Relaxed crystal structures

V8MoTc2 (C2/m), relaxed in r2SCAN:
{"group": "C2/m", "cell": {"a": 12.409, "b": 4.217, "c": 6.576, "beta": 120.09}, "sites": [["V", "4i", 0.0915, 0, 0.4553], ["V", "4i", 0.1818, 0, 0.9152], ["V", "4i", 0.3633, 0, 0.8156], ["V", "4i", 0.4502, 0, 0.2745], ["Mo", "2a", 0, 0, 0], ["Tc", "4i", 0.2757, 0, 0.3648]]}

V4Mo3Al (P4/mmm), relaxed in r2SCAN:
{"group": "P4/mmm", "cell": {"a": 4.34, "c": 6.083}, "sites": [["V", "4i", 0, 0.5, 0.2413], ["Mo", "1a", 0, 0, 0], ["Mo", "1b", 0, 0, 0.5], ["Mo", "1c", 0.5, 0.5, 0], ["Al", "1d", 0.5, 0.5, 0.5]]}

V4Mo3Al (R3m), relaxed in r2SCAN:
{"group": "R3m", "cell": {"a": 4.307, "c": 21.44}, "sites": [["Al", "3a", 0, 0, 0], ["Mo", "3a", 0, 0, 0.1263], ["V", "3a", 0, 0, 0.2553], ["V", "3a", 0, 0, 0.379], ["Mo", "3a", 0, 0, 0.5009], ["Mo", "3a", 0, 0, 0.6226], ["V", "3a", 0, 0, 0.7456], ["V", "3a", 0, 0, 0.8736]]}

V7W2Mo2 (C2/m), relaxed in r2SCAN:
{"group": "C2/m", "cell": {"a": 12.705, "b": 4.282, "c": 6.655, "beta": 120.68}, "sites": [["V", "2a", 0, 0, 0], ["V", "4i", 0.091, 0, 0.4539], ["V", "4i", 0.1806, 0, 0.9139], ["V", "4i", 0.3625, 0, 0.8147], ["W", "4i", 0.4532, 0, 0.2671], ["Mo", "4i", 0.271, 0, 0.3587]]}

V6Mo5Al (Immm), relaxed in r2SCAN:
{"group": "Immm", "cell": {"a": 4.295, "b": 6.137, "c": 12.998}, "sites": [["V", "4g", 0, 0.2383, 0], ["V", "8l", 0, 0.2543, 0.3309], ["Mo", "2b", 0, 0.5, 0.5], ["Mo", "4i", 0, 0, 0.169], ["Mo", "4j", 0.5, 0, 0.341], ["Al", "2c", 0.5, 0.5, 0]]}

V8MoCr2 (C2/m), relaxed in r2SCAN:
{"group": "C2/m", "cell": {"a": 15.05, "b": 2.981, "c": 6.762, "beta": 106.69}, "sites": [["V", "4i", 0.0934, 0, 0.4644], ["V", "4i", 0.1851, 0, 0.9042], ["V", "4i", 0.3604, 0, 0.8133], ["V", "4i", 0.454, 0, 0.2721], ["Mo", "2a", 0, 0, 0], ["Cr", "4i", 0.2713, 0, 0.3678]]}

V8MoCr2 (C2/m), relaxed in r2SCAN:
{"group": "C2/m", "cell": {"a": 12.158, "b": 4.227, "c": 6.429, "beta": 119.49}, "sites": [["V", "4i", 0.096, 0, 0.4588], ["V", "4i", 0.1837, 0, 0.9184], ["V", "4i", 0.3608, 0, 0.808], ["V", "4i", 0.4484, 0, 0.2788], ["Mo", "2a", 0, 0, 0], ["Cr", "4i", 0.2763, 0, 0.3671]]}
